Relaxed surfaces of TcP6As6GeHg7 (R3)

Miller indices refer to the conventional cell with roughly a = 9.1 Å, c = 20.5 Å. A slab's termination, or an adsorbate's site, needn't be the most stable one. Unless it was free, the lattice is the bulk crystal's, which may come from another functional.

A (0001) slab (12 As, 2 Ge, 14 Hg, 12 P and 2 Tc atoms, net moment 5.9 μB), relaxed in r2SCAN+rVV10 with the first 20 atoms held:
42
Lattice="9.1018 0 0 -4.5509 7.8824 0 0 0 25.4366" pbc="T T F"
P -0.695 3.311 9.878
P 2.03 5.625 9.878
P -1.336 6.828 9.878
P 5.811 1.166 10.084
P 2.656 2.267 10.084
P 5.186 4.449 10.084
As 0.604 1.804 11.11
As -3.291 6.457 11.11
As 2.687 7.504 11.11
Ge 0 5.255 11.175
As 3.869 0.68 11.348
As 6.578 3.011 11.348
As 3.205 4.191 11.348
Hg 1.856 0.641 14.088
Hg 7.619 1.287 14.088
Hg 4.551 2.627 14.095
Hg 0.839 3.544 14.103
Hg -1.901 5.384 14.103
Hg 4.178 5.955 14.088
Hg 1.062 6.837 14.103
Hg 4.407 0.496 6.96
Hg 6.469 3.568 6.96
Hg 2.777 3.818 6.96
Hg 0 5.255 7.109
Hg 7.312 0.758 7.395
Hg 1.551 1.171 7.395
Hg 4.789 5.954 7.395
Tc 0 0 9.468
Tc 0 5.255 16.351
P 3.869 0.624 16.8
P 6.627 3.038 16.8
P 3.157 4.22 16.8
P 0.656 1.827 16.961
P -3.297 6.401 16.961
P 2.641 7.537 16.961
Ge 4.551 2.627 18.075
As 1.226 3.82 18.063
As -1.856 4.911 18.063
As 0.63 7.034 18.063
As 2.01 0.36 18.233
As 7.785 1.561 18.233
As 3.858 5.961 18.233

A (0001) slab (12 As, 2 Ge, 14 Hg, 12 P and 2 Tc atoms, net moment 5.9 μB), relaxed in r2SCAN+rVV10 with the first 18 atoms held:
42
Lattice="9.1018 0 0 -4.5509 7.8824 0 0 0 25.964" pbc="T T F"
Hg 1.856 0.641 11.861
Hg 7.619 1.287 11.861
Hg 4.551 2.627 11.868
Hg 0.839 3.544 11.876
Hg -1.901 5.384 11.876
Hg 4.178 5.955 11.861
Hg 1.062 6.837 11.876
Tc 0 5.255 14.088
P 3.856 0.684 14.52
P 6.581 2.998 14.52
P 3.215 4.201 14.52
P 0.635 1.821 14.725
P -3.291 6.421 14.725
P 2.656 7.522 14.725
Ge 4.551 2.627 15.817
As 1.26 3.83 15.751
As -1.864 4.877 15.751
As 0.604 7.059 15.751
P -0.661 3.135 7.448
P 2.167 5.742 7.448
P -1.505 6.888 7.448
Tc 0 0 7.565
P 5.845 1.108 7.64
P 2.588 2.267 7.64
P 5.22 4.508 7.64
Ge 0 5.255 8.603
As 3.856 0.705 8.878
As 6.564 2.987 8.878
As 3.233 4.191 8.878
As 0.665 1.944 8.977
As -3.2 6.334 8.977
As 2.535 7.486 8.977
As 2.022 0.376 15.993
As 7.765 1.563 15.993
As 3.865 5.943 15.993
Hg 5.657 1.068 18.689
Hg 2.647 2.45 18.689
Hg 5.349 4.365 18.689
Hg 0 0 18.803
Hg -0.54 3.372 18.798
Hg 1.9 5.729 18.798
Hg -1.36 6.664 18.798

A (10-14) slab (18 As, 3 Ge, 21 Hg, 18 P and 3 Tc atoms, net moment 3.6 μB), relaxed in r2SCAN+rVV10 with the first 31 atoms held:
63
Lattice="9.1018 0 0 0 12.5552 0 0 0 29.0911" pbc="T T F"
Hg 8.263 5.19 11.532
P 1.895 10.017 11.781
As 0.682 12.037 11.972
P 5.246 9.03 12.181
As 3.947 10.966 12.387
Hg 1.901 3.65 12.539
Hg 4.924 3.164 12.839
P 8.466 8.19 12.975
As 7.075 10.086 13.247
Hg 8.04 2.433 13.334
P 2.52 7.093 13.447
As 1.346 9.098 13.893
P 5.887 6.086 14.105
Hg 2.695 1.014 14.244
Tc 0 4.968 14.32
Ge 4.551 8.113 14.33
Hg 6.034 0.473 14.598
As 7.842 7.07 14.933
Hg 0 11.909 15.336
P 3.291 4.34 15.491
As 1.864 6.194 15.505
Hg 3.712 11.147 15.844
P 6.446 3.418 16.094
As 5.232 5.439 16.284
P 0.695 2.432 16.493
As 8.498 4.368 16.699
Hg 6.452 9.607 16.851
Hg 0.373 9.121 17.151
P 3.915 1.592 17.287
As 2.524 3.488 17.559
Hg 3.489 8.39 17.646
As 6.28 2.485 8.323
P 4.156 1.32 8.548
Hg 8.816 9.759 8.481
Hg 2.461 10.693 8.815
P 6.496 0.188 8.885
Hg 5.654 9.662 9.144
Hg 6.853 7.144 9.73
P 0.907 0.499 9.845
Hg 0.85 7.306 9.98
Tc 4.522 12.058 10.006
Hg 5.625 4.419 10.236
Ge 8.063 2.054 10.305
As 2.98 1.482 10.536
Hg 3.243 5.888 10.773
P 7.85 10.957 11.244
As 6.456 0.279 11.335
P 7.023 0.468 17.626
As 5.912 2.486 18.174
Ge 9.097 1.35 18.566
Hg 7.904 6.849 18.606
P 1.703 12.016 18.63
Tc 4.016 10.758 18.949
Hg 1.75 6.545 19.221
As 3.454 0.67 19.445
Hg 4.853 5.895 19.5
P 8.054 10.421 19.492
As 6.212 11.957 19.58
P 5.033 8.937 20.233
P 2.372 9.757 20.454
As 7.33 8.644 20.645
As 0.706 11.486 20.671
As 4.18 10.626 21.535

A (01-15) slab (18 As, 3 Ge, 21 Hg, 18 P and 3 Tc atoms, net moment 4.9 μB), relaxed in r2SCAN+rVV10 with the first 25 atoms held:
63
Lattice="9.1018 0 0 4.5509 14.8245 0 0 0 25.0672" pbc="T T F"
P 5.186 8.445 10.543
As 5.811 10.7 10.522
Hg 0.839 1.666 10.872
P 8.407 7.342 10.888
Ge 9.102 9.665 11.137
Hg 4.551 0.85 11.29
P 2.656 6.511 11.554
As 3.205 8.803 11.783
Hg 12.17 14.484 11.905
Tc 9.102 4.207 12.04
P 5.811 5.536 12.064
Hg 6.407 13.911 12.204
As 6.578 7.757 12.33
As 9.706 6.576 12.678
P 3.215 3.473 12.911
Hg 10.164 12.424 12.998
As 3.869 5.691 13.41
Hg 4.178 11.635 13.394
P 6.581 2.407 13.468
As 7.238 4.642 13.689
Hg 7.2 11.135 13.672
P 0.635 1.46 14.195
As 1.26 3.715 14.174
P 3.856 0.356 14.54
Hg 9.941 9.505 14.524
Hg 4.732 8.981 7.463
P 7.351 13.516 7.617
As 3.031 0.952 7.809
Ge 0.913 2.022 7.782
Hg 7.199 7.441 7.826
P 8.72 0.092 7.927
As 5.172 12.921 8.124
Hg 10.176 7.199 8.176
Hg 4.05 6.113 8.339
As 6.554 0.065 8.443
P 10.876 12.596 8.624
Tc 3.791 11.156 8.849
P 7.809 10.438 9.24
Hg 4.302 3.338 9.516
Hg 10.443 4.508 9.521
As 8.549 12.673 9.514
P 11.23 9.595 9.895
Hg 7.133 3.317 10.178
As 11.64 11.898 10.781
Ge 4.537 2.673 14.816
Hg 5.251 9.267 15.036
P 11.76 14.418 15.099
As 7.761 1.845 15.43
Hg 7.873 7.504 15.577
P 5.8 13.265 15.702
Hg 2.816 7.776 15.764
Tc 9.304 11.784 15.845
As 1.99 0.684 15.96
As 9.706 14.287 16.256
Hg 5.404 5.811 16.46
P 11.721 11.468 16.598
Hg 2.356 5.067 16.904
P 7.436 10.511 16.879
As 12.894 13.547 16.934
Hg 8.398 4.907 17.08
As 7.391 12.726 17.385
P 9.406 9.938 17.516
As 10.237 11.949 18.252
